Relaxed surfaces of Pt3B2 (R-3c)

Miller indices refer to the conventional cell with roughly a = 5.9 Å, c = 12.3 Å. A slab's termination, or an adsorbate's site, needn't be the most stable one. Unless it was free, the lattice is the bulk crystal's, which may come from another functional.

A (21-37) slab (32 B and 48 Pt atoms), relaxed in r2SCAN:
80
Lattice="9.8988 0 0 2.4496 9.5909 0 0 0 24.7175" pbc="T T F"
Pt 9.231 1.594 7.486
Pt 7.364 3.744 7.611
B 5.952 5.244 7.592
B 7.21 1.599 7.869
B 7.574 8.728 7.932
Pt 5.175 1.26 7.951
Pt 9.687 8.971 7.951
Pt 7.41 6.571 8.111
Pt 5.47 8.66 8.337
Pt 4.684 4.005 8.524
B 8.828 4.929 8.496
B 11.19 7.643 8.476
Pt 2.746 6.127 8.764
Pt 2.568 1.836 8.931
B 2.56 4.011 8.929
B 0.536 1.42 9.131
Pt 10.377 3.651 9.087
Pt 2.759 8.857 9.338
B 4.328 7.321 9.498
B 4.024 0.408 9.624
Pt 9.994 6.376 9.65
Pt 8.036 1.226 9.873
Pt 8.017 8.439 10.179
B 7.76 6.294 10.261
Pt 7.739 4.037 10.367
B 5.58 3.726 10.474
Pt 5.65 5.971 10.509
Pt 5.383 1.611 10.835
Pt 3.391 3.634 10.972
B 9.182 2.64 11.069
Pt 5.398 8.747 11.181
B 6.935 0.095 11.265
Pt 0.912 1.179 11.339
B 10.9 6.01 11.613
Pt 3.112 6.408 11.591
B 3.189 8.622 11.582
Pt 10.942 8.26 11.726
Pt 10.656 3.899 11.982
Pt 8.691 5.968 12.131
B 4.594 5.029 12.294
B 2.362 2.401 12.423
Pt 8.164 1.463 12.587
Pt 6.198 3.532 12.735
Pt 8.362 8.762 12.991
Pt 3.844 1.023 13.126
B 5.954 1.421 13.104
B 6.216 8.4 13.136
Pt 6.044 6.251 13.378
B 9.919 7.335 13.452
Pt 4.007 8.274 13.536
B 7.672 4.79 13.648
Pt 3.564 3.796 13.746
Pt 1.572 5.82 13.882
Pt 1.306 1.46 14.209
B 1.376 3.704 14.243
Pt 9.116 3.394 14.35
B 9.095 1.137 14.456
Pt 11.287 8.583 14.538
Pt 8.819 6.205 14.845
Pt 6.86 1.055 15.067
B 2.932 7.022 15.093
B 2.628 0.11 15.22
Pt 6.646 8.165 15.379
Pt 6.478 3.779 15.63
B 6.42 6.011 15.586
B 4.396 3.42 15.789
Pt 4.388 5.594 15.786
Pt 4.21 1.304 15.953
B 8.027 2.502 16.221
Pt 2.272 3.426 16.193
B 8.115 9.378 16.242
Pt 3.935 8.362 16.38
Pt 9.445 0.859 16.606
B 9.645 5.832 16.849
Pt 1.781 6.17 16.767
Pt 9.618 8.05 16.767
B 11.731 8.293 16.786
B 1.004 2.186 17.125
Pt 9.49 3.687 17.106
Pt 7.623 5.837 17.232

A (22-43) slab (32 B and 48 Pt atoms), relaxed in r2SCAN:
80
Lattice="8.8107 0 0 -1.9819 10.0422 0 0 0 26.5845" pbc="T T F"
B 0.388 8.562 8.163
B 5.858 9.647 8.213
B 0.918 2.057 8.307
Pt 0.102 6.667 8.422
Pt 6.34 7.682 8.351
Pt 1.05 0.025 8.47
Pt 7.637 1.641 8.524
Pt 0.508 3.935 8.564
Pt 6.847 4.871 8.619
B 5.121 6.109 9.028
B 6.086 3.023 9.172
B 4.404 9.743 9.192
Pt 5.121 1.209 9.741
Pt 3.906 7.746 9.736
Pt 2.511 2.203 9.808
Pt 4.461 4.282 9.751
Pt 1.393 9.084 9.828
B 7.48 6.647 9.937
Pt 2.063 5.648 9.982
B 1.008 3.66 10.548
B 1.757 0.338 10.594
B 2.13 7.467 11.029
Pt -1.241 8.507 11.093
Pt 0.146 1.734 11.2
B 2.933 4.023 11.18
Pt -0.488 5.104 11.202
Pt 5.8 6.338 11.329
Pt 5.054 9.728 11.339
Pt 6.431 3.027 11.382
B 5.385 1.075 11.868
B 4.389 7.798 11.987
Pt 2.605 9.165 12.448
Pt 3.884 2.482 12.45
Pt 3.256 5.913 12.461
B 7.418 1.507 12.637
B 6.559 4.783 12.587
Pt 2.026 0.338 12.713
Pt 1.416 3.737 12.733
Pt 0.703 7.155 12.69
B -1.095 8.456 13.201
B -0.004 5.238 13.383
B 2.276 2.145 13.947
Pt 7.668 3.314 13.872
Pt 7.009 6.539 13.895
Pt 6.296 9.957 13.851
B 1.153 8.911 13.997
Pt 5.81 1.17 14.134
Pt 5.107 4.53 14.137
Pt 4.456 7.782 14.124
B 3.323 5.897 14.597
B 4.308 2.577 14.716
Pt 3.263 0.625 15.202
Pt 2.658 3.966 15.245
Pt 1.912 7.356 15.255
Pt 0.737 1.918 15.384
Pt -0.61 8.59 15.382
B 4.779 9.671 15.405
Pt 0.142 5.187 15.492
B 5.582 6.227 15.555
B 7.937 3.314 15.991
B 6.704 10.034 16.036
B 0.232 7.047 16.647
Pt 5.649 8.046 16.602
Pt 7.183 1.449 16.777
Pt 4.573 2.444 16.844
Pt 6.319 4.61 16.757
Pt 3.806 5.948 16.849
Pt 3.251 9.413 16.833
B 3.608 0.629 17.413
B 3.308 3.952 17.393
B 2.591 7.585 17.557
Pt 0.865 8.824 17.965
Pt -1.606 9.759 18.021
Pt 2.057 2.012 18.061
Pt -0.167 3.627 18.115
Pt 1.372 6.012 18.233
Pt -1.201 7.027 18.163
B -0.035 1.595 18.278
B 1.854 4.047 18.372
B 7.324 5.132 18.421

A (11-26) slab (28 B and 42 Pt atoms), relaxed in r2SCAN:
70
Lattice="7.9412 0 0 3.5433 9.2429 0 0 0 24.8494" pbc="T T F"
Pt 6.294 1.027 7.282
Pt 5.13 4.333 7.318
Pt 3.55 7.388 7.317
B 3.095 5.268 7.422
B 4.414 2 7.532
B 7.081 5.19 7.494
B 9.437 8.219 7.456
Pt 2.68 3.147 7.623
Pt 9.005 6.14 7.634
B 5.435 8.345 7.614
Pt 7.403 9.146 7.556
Pt 1.468 0.793 8.707
Pt 8.019 3.753 8.679
Pt 6.398 6.794 8.673
B 7.525 1.669 8.863
B 1.981 4.635 9.086
B 5.829 4.64 9.291
Pt 5.521 2.541 9.425
Pt 3.908 5.653 9.474
Pt 10.446 8.759 9.471
Pt 4.306 0.193 10.424
Pt 2.941 3.187 10.432
Pt 9.366 6.362 10.493
B 7.456 7.351 10.457
B 2.342 1.097 10.663
B 3.458 7.34 10.748
B 6.21 1.041 10.931
Pt 8.286 2.012 10.962
Pt 6.85 5.216 11.026
Pt 5.421 8.195 11.035
Pt 5.842 2.77 12.186
B 7.848 3.696 12.227
Pt 4.296 5.87 12.222
Pt 10.794 8.895 12.219
B 3.883 3.725 12.266
Pt 3.254 1.568 12.63
Pt 1.811 4.593 12.627
B 10.165 6.737 12.584
B 6.2 6.766 12.622
Pt 8.207 7.693 12.664
Pt 8.627 2.268 13.815
Pt 7.198 5.247 13.823
B 4.295 0.179 13.919
Pt 5.762 8.451 13.888
B 2.649 3.122 14.101
B 0.221 0.123 14.186
Pt 6.199 1.027 14.426
B 6.592 3.112 14.392
Pt 4.682 4.101 14.357
Pt 3.166 7.275 14.417
Pt 3.602 1.704 15.379
Pt 2.199 4.809 15.375
Pt 8.527 7.921 15.425
B 8.219 5.823 15.559
B 4.125 5.828 15.763
B 6.523 8.794 15.986
Pt 1.096 0.427 16.142
Pt 7.65 3.669 16.176
Pt 6.029 6.71 16.17
B 8.613 2.118 17.235
Pt 5.043 4.323 17.215
Pt 3.427 7.316 17.226
Pt 6.645 1.317 17.293
B 9.635 8.462 17.318
B 4.611 2.244 17.393
B 3.012 5.195 17.427
B 6.967 5.273 17.355
Pt 2.557 3.074 17.533
Pt 8.918 6.13 17.531
Pt 4.211 0.193 17.567

A (12-32) slab (24 B and 36 Pt atoms), relaxed in r2SCAN:
60
Lattice="7.9412 0 0 -2.6888 8.3904 0 0 0 25.1843" pbc="T T F"
Pt -1.191 5.419 7.437
Pt 4.146 4.002 7.724
Pt 4.261 6.695 7.702
B 2.5 2.954 7.949
B 7.688 0.222 8.077
Pt 1.428 4.827 8.236
Pt 0.737 2.067 8.396
B -1.722 7.004 8.525
B 2.241 6.842 8.555
Pt 6.299 3.113 8.889
Pt 5.841 0.379 9.03
B 3.406 5.187 9.234
B -0.429 4.815 9.262
Pt 3.333 1.602 9.444
Pt 0.297 7.135 9.411
Pt 5.359 5.534 10.164
Pt -2.105 8.322 10.187
B 5.207 2.109 10.297
B 1.353 2.055 10.412
Pt 2.406 3.888 10.824
Pt 2.809 6.629 10.774
B 2.638 0.059 11.067
B 6.574 0.062 11.152
Pt -0.583 2.146 11.376
Pt -0.132 4.984 11.384
Pt 4.524 0.616 11.903
Pt 4.936 3.402 11.978
B 5.778 5.51 12.225
B 1.796 5.473 12.265
Pt 1.969 1.713 12.544
Pt -1.114 7.349 12.641
B -0.942 3.589 12.92
B 3.017 3.552 12.959
Pt 3.859 5.661 13.206
Pt 6.96 0.056 13.281
Pt 0.987 4.078 13.8
Pt 1.437 6.916 13.809
B 4.911 0.61 14.032
B 0.905 0.613 14.117
Pt 5.986 2.433 14.411
Pt -1.552 5.174 14.36
B -0.499 7.008 14.772
B 3.588 6.953 14.887
Pt 2.96 0.74 14.997
Pt 3.436 3.528 15.021
Pt 5.462 7.46 15.741
Pt 0.558 1.927 15.773
B 1.283 4.248 15.922
B 5.389 3.875 15.951
Pt 5.644 0.292 16.154
Pt 2.497 5.95 16.296
B 6.554 2.22 16.629
B 2.577 2.058 16.659
Pt 0.118 6.995 16.788
Pt -0.574 4.235 16.948
B 3.797 0.45 17.107
B -1.645 6.108 17.235
Pt 4.535 2.367 17.482
Pt 4.65 5.06 17.461
Pt 2.045 3.643 17.747

A (31-42) slab (32 B and 48 Pt atoms), relaxed in r2SCAN:
80
Lattice="5.3046 0 0 2.746 16.752 0 0 0 26.114" pbc="T T F"
Pt 4.053 1.818 7.692
Pt 4.387 4.668 8.052
B 6.585 16.488 8.11
B 3.115 6.246 8.17
Pt 6.652 11.925 8.309
Pt 7.424 14.641 8.335
B 1.702 9.892 8.636
B 0.443 1.376 8.655
Pt 1.721 4.785 8.672
Pt 1.862 7.738 8.789
B 3.194 3.242 9.014
Pt 4.697 14.287 9.085
Pt 2.203 0.37 9.217
B 4.88 12.139 9.326
Pt 4.625 7.164 9.496
Pt 5.19 10.002 9.62
B 5.325 5.158 9.897
B 6.612 13.523 9.853
Pt 4.935 0.024 10.12
Pt 5.426 2.879 10.101
Pt 3.114 12.467 10.505
Pt 2.556 9.678 10.558
B 4.131 15.633 10.617
B 2.788 7.388 10.706
Pt 2.782 2.536 10.974
Pt 3.293 5.303 11.08
B 4.491 8.734 11.15
B 3.217 0.452 11.32
Pt 5.752 12.167 11.447
Pt 6.106 14.944 11.503
Pt 5.928 4.936 11.927
Pt 6.299 7.739 11.883
B 0.83 2.694 12.112
B 2.202 11.124 12.107
Pt 1.27 0.612 12.379
Pt 3.464 14.593 12.354
B 3.968 12.504 12.596
B 2.609 4.097 12.664
Pt 3.674 7.477 12.794
Pt 4.146 10.252 12.776
Pt 3.904 0.246 13.338
Pt 4.377 3.02 13.32
B 5.442 6.4 13.45
B 6.829 14.746 13.518
Pt 6.781 9.885 13.735
Pt 7.332 12.656 13.76
B 1.916 7.804 14.002
B 3.29 16.125 14.007
Pt 1.752 2.759 14.231
Pt 2.123 5.561 14.187
Pt 4.691 12.306 14.611
Pt 5.044 15.083 14.667
B 4.834 10.046 14.794
B 3.559 1.763 14.964
Pt 4.758 5.195 15.034
Pt 5.268 7.962 15.14
B 5.263 3.11 15.408
B 6.666 11.616 15.497
Pt 0.19 0.82 15.556
Pt 7.683 14.782 15.609
Pt 2.625 7.619 16.013
Pt 3.115 10.474 15.994
B 2.726 5.34 16.217
B 4.185 13.726 16.261
Pt 2.861 0.496 16.494
Pt 3.425 3.333 16.618
B 5.916 15.111 16.788
Pt 5.847 10.127 16.897
Pt 6.1 12.963 17.029
B 4.856 7.255 17.1
Pt 0.884 2.76 17.325
Pt 1.025 5.713 17.442
B 1.044 0.606 17.478
B 2.303 9.122 17.459
Pt 3.373 12.609 17.779
Pt 4.144 15.325 17.805
B 4.935 4.252 17.944
B 4.211 10.761 18.004
Pt 3.664 5.829 18.062
Pt 3.997 8.679 18.422

A (21-34) slab (28 B and 42 Pt atoms), relaxed in r2SCAN:
70
Lattice="5.3046 0 0 1.2793 14.1818 0 0 0 25.9894" pbc="T T F"
Pt 1.015 6.639 7.499
B 2.969 7.359 7.508
B 2.941 3.588 7.745
Pt 4.401 8.783 7.716
Pt 4.848 3.018 8.191
Pt 3.574 5.476 8.213
B 0.188 1.07 8.732
Pt 2.149 2.012 8.652
B 5.618 4.971 8.677
Pt 5.056 14.042 8.683
B 6.045 8.247 8.807
B 5.843 12.12 9.131
Pt 3.94 11.01 9.158
Pt 2.326 13.34 9.186
Pt 1.263 10.161 9.63
Pt 2.74 7.778 9.713
Pt 1.673 4.482 10.216
Pt 5.39 6.793 10.285
B 4.116 12.903 10.261
B 3.39 5.792 10.407
B 3.208 9.678 10.599
B 2.591 2.482 10.708
Pt 0.597 1.393 10.891
Pt 4.287 3.781 10.895
Pt 3.23 0.569 11.446
Pt 5.986 12.359 11.388
Pt 4.913 9.173 11.827
Pt 3.329 11.548 11.895
B 0.764 3.32 11.975
B 1.361 10.441 11.99
B 5.835 7.184 12.34
B 5.158 0.028 12.404
Pt 2.251 8.471 12.406
Pt 3.817 6.077 12.462
Pt 2.671 2.857 13.015
Pt 1.167 5.211 12.975
Pt 5.326 1.992 13.527
B 3.308 0.884 13.65
B 3.985 8.041 13.585
Pt 2.866 13.78 13.583
B 3.074 4.749 14.014
B 3.756 11.81 13.999
Pt 1.788 10.702 14.095
Pt 5.509 13.078 14.162
Pt 5.912 7.5 14.543
Pt 4.435 9.892 14.602
Pt 4.856 4.288 15.094
Pt 3.241 6.676 15.098
B 1.247 5.587 15.281
B 1.909 12.573 15.39
B 0.448 2.277 15.583
Pt 3.752 1.276 15.704
B 1.001 9.348 15.728
Pt 2.164 3.587 15.773
Pt 1.098 0.291 16.277
Pt 3.855 12.089 16.36
Pt 2.792 8.911 16.803
Pt 1.177 11.24 16.831
B 4.578 10.13 16.858
B 4.376 14.004 17.183
B 3.524 3.097 17.313
Pt 1.689 6.057 17.337
B 3.65 6.999 17.257
Pt 5.366 8.209 17.306
Pt 0.264 2.592 17.777
Pt 4.295 5.051 17.798
B 0.897 4.48 18.244
Pt 6.02 13.467 18.273
B 0.868 0.709 18.481
Pt 2.823 1.43 18.49

A (21-31) slab (24 B and 36 Pt atoms), relaxed in r2SCAN with the first 23 atoms held:
60
Lattice="5.3046 0 0 0.7334 12.1219 0 0 0 26.6381" pbc="T T F"
Pt 2.761 3.261 11.412
B 2.141 11.828 11.508
Pt 1.053 8.528 11.748
B 3.257 1.213 11.886
Pt 0.625 5.727 12.032
Pt 4.134 11.115 12.317
B 0.768 3.507 12.463
Pt 3.705 8.314 12.601
B 2.617 5.013 12.841
Pt 1.264 1.459 12.937
Pt 1.482 10.862 13.323
B 5.433 7.308 13.418
Pt 4.345 4.007 13.658
B 1.978 8.814 13.797
Pt 3.917 1.206 13.943
Pt 2.121 6.594 14.227
B 4.794 11.108 14.373
Pt 1.693 3.793 14.512
B 0.605 0.493 14.752
Pt 5.29 9.06 14.847
Pt 4.774 6.341 15.233
B 3.421 2.787 15.329
Pt 3.066 11.608 15.569
Pt 4.091 2.155 8.142
Pt 4.423 5.009 8.216
B 3.127 6.559 8.174
B 3.858 0.141 8.793
Pt 1.758 5.098 8.807
Pt 1.904 8.017 8.755
B 0.49 1.871 9.142
Pt 5.376 10.424 9.241
Pt 4.67 7.674 9.344
B 3.258 3.676 9.368
Pt 2.233 0.942 9.823
B 5.379 5.74 9.968
Pt 2.634 10.29 10.12
Pt 5.394 3.48 10.455
B 2.852 8.081 10.572
Pt 4.95 0.653 10.726
B 4.509 9.41 10.818
Pt 3.311 5.998 11.14
B 5.276 4.274 15.698
Pt 2.645 8.794 15.809
Pt 0.159 2.047 16.099
B 2.637 6.437 16.25
Pt 5.653 11.419 16.471
B 4.915 8.41 16.821
Pt 3.474 4.551 16.868
Pt 2.874 1.827 17.101
B 2.119 10.503 17.187
Pt 1.067 7.035 17.635
Pt 0.933 4.086 17.684
B 3.955 11.907 17.7
B 1.032 2.025 18.05
Pt 3.729 7.022 18.037
Pt 3.931 9.77 18.146
B 4.995 5.463 18.339
Pt 1.434 0.119 18.651
B 2.418 8.302 18.913
Pt 1.16 9.768 18.854
